Relaxed structures: Ta3V4

In Ta3V4, every V atom was replaced by Mo or W. Each began in the structure of Ta3V4, and the atoms and the lattice relaxed within its symmetry.

Ta3V4 (I4/mmm), relaxed in r2SCAN:
{"group": "I4/mmm", "cell": {"a": 3.125, "c": 22.025}, "sites": [["Ta", "2a", 0, 0, 0], ["Ta", "4e", 0, 0, 0.1447], ["V", "4e", 0, 0, 0.2805], ["V", "4e", 0, 0, 0.4273]]}

Ta3Mo4 (I4/mmm), relaxed in HSE06:
{"group": "I4/mmm", "cell": {"a": 3.192, "c": 22.461}, "sites": [["Mo", "4e", 0, 0, 0.2828], ["Mo", "4e", 0, 0, 0.4278], ["Ta", "2a", 0, 0, 0], ["Ta", "4e", 0, 0, 0.1425]]}

Ta3W4 (I4/mmm), relaxed in r2SCAN:
{"group": "I4/mmm", "cell": {"a": 3.216, "c": 22.548}, "sites": [["Ta", "2a", 0, 0, 0], ["Ta", "4e", 0, 0, 0.1428], ["W", "4e", 0, 0, 0.2835], ["W", "4e", 0, 0, 0.4281]]}

Ta3W4 (I4/mmm), relaxed in PBEsol:
{"group": "I4/mmm", "cell": {"a": 3.198, "c": 22.426}, "sites": [["Ta", "2a", 0, 0, 0], ["Ta", "4e", 0, 0, 0.1428], ["W", "4e", 0, 0, 0.2837], ["W", "4e", 0, 0, 0.428]]}

Ta3W4 (I4/mmm), relaxed in HSE06:
{"group": "I4/mmm", "cell": {"a": 3.214, "c": 22.494}, "sites": [["Ta", "2a", 0, 0, 0], ["Ta", "4e", 0, 0, 0.1427], ["W", "4e", 0, 0, 0.2833], ["W", "4e", 0, 0, 0.428]]}

Ta3Mo4 (I4/mmm), held on the lattice of Ta3V4, relaxed in r2SCAN:
{"group": "I4/mmm", "cell": {"a": 3.126, "c": 22.022}, "sites": [["Mo", "4e", 0, 0, 0.2835], ["Mo", "4e", 0, 0, 0.4279], ["Ta", "2a", 0, 0, 0], ["Ta", "4e", 0, 0, 0.1426]]}

Ta3Mo4 (I4/mmm), held on the lattice of Ta3V4, relaxed in PBEsol:
{"group": "I4/mmm", "cell": {"a": 3.104, "c": 21.819}, "sites": [["Mo", "4e", 0, 0, 0.2836], ["Mo", "4e", 0, 0, 0.4279], ["Ta", "2a", 0, 0, 0], ["Ta", "4e", 0, 0, 0.1427]]}

Ta3Mo4 (I4/mmm), held on the lattice of Ta3V4, relaxed in HSE06:
{"group": "I4/mmm", "cell": {"a": 3.119, "c": 22.023}, "sites": [["Mo", "4e", 0, 0, 0.2831], ["Mo", "4e", 0, 0, 0.4278], ["Ta", "2a", 0, 0, 0], ["Ta", "4e", 0, 0, 0.1426]]}
